Computed properties of Li3TaTe4 (P-43m)

Li3TaTe4 was built from Li3TaS4 (P-43m; itself a constructed crystal) by replacing S by Te.

Method
VASP relaxed the cell in HSE06, with PBE PAW potentials (Li_sv, Te_GW, Ta_pv), a 520 eV cutoff, Gaussian smearing of 0.02 eV, 25% exact exchange screened at 0.2 1/Å, and energies, forces and stresses corrected to twice the k-points along each axis by r2SCAN's change. That geometry also served for PBEsol+SOC (GPAW). A copy was also relaxed with r2SCAN (VASP).

Computing times, on virtual CPUs of a shared Intel Xeon server
Method | k-points | One run
HSE06 (VASP) | 4×4×4 | not given
r2SCAN (VASP) | 4×4×4 | not given
PBEsol+SOC (GPAW) | 4×4×4 | 57 s on 2 CPUs
rSCAN (GPAW) | 4×4×4 | 90 s on 2 CPUs
rMGGAC (VASP) | 4×4×4 | not given
DD-RSH-CAM (VASP) | 2×2×2 | not given
HSE06+BSE (VASP) | 5×5×5 | not given
One run is the wall time to compute the 8-atom cell from scratch, at fixed geometry with those k-points, plus any analysis of its bands, orbitals and charges, which differs between methods. One run of DD-RSH-CAM (VASP) leaves out the run for its permittivity. Semilocal runs correct the energies, forces and stresses of HSE06 (VASP) for a coarse k-mesh, and a single run's time leaves them out. The time of a method with +BSE in its name includes its semilocal bands and screening, but not the run whose gap it borrows.

Structure
The crystal is cubic (P-43m). Its primitive cell in POSCAR format:
Li3TaTe4
1.0
6.6487 0 0
0 6.6487 0
0 0 6.6487
Li Te Ta
3 4 1
Direct
0 0.5 0.5
0.5 0 0.5
0.5 0.5 0
0.2733 0.2733 0.2733
0.2733 0.7267 0.7267
0.7267 0.7267 0.2733
0.7267 0.2733 0.7267
0.5 0.5 0.5

Stability
At 0 K, PBEsol in the program Quantum ESPRESSO finds no imaginary vibration at the zone centre.

Properties
Band gap (eV): HSE06 gives 2.52, r2SCAN gives 2.02, PBEsol+SOC gives 1.66
Formation energy (eV/atom): HSE06 gives −0.794, r2SCAN gives −0.817
Volume per atom (Å³): HSE06 gives 36.74, r2SCAN gives 36.42
Harmonic-mean electron mass (m_e): r2SCAN gives 1.312, PBEsol+SOC gives 1.348

In HSE06 the gap is indirect; the valence edge is mainly Te p; the conduction edge is mainly Ta d. The hybrid DD-RSH-CAM in the program VASP disagrees on the band gap, giving 3.30 eV. PBEsol in the program Quantum ESPRESSO disagrees on the formation energy, giving −0.584 eV/atom. Excitons were added by the Bethe-Salpeter equation (HSE06+BSE, in VASP), on r2SCAN bands moved rigidly to the gap of HSE06. In tests, such excitons' binding energies lay 10 to 90% above those of published calculations. The ions are held still. In a polar crystal their screening weakens the real binding, at times severalfold if it is well under 1 eV. HSE06's gap is often 1 to 3 eV too narrow in a wide-gap crystal, and about 1 eV in a thin film, which puts the excitons too low by as much, and an index up to 15% too high. In HSE06+BSE, the lowest direct exciton's binding energy is 1.11 eV and the lowest bright exciton's energy is 2.00 eV. The binding energy counts from the smallest direct gap, and that exciton is dark or weak.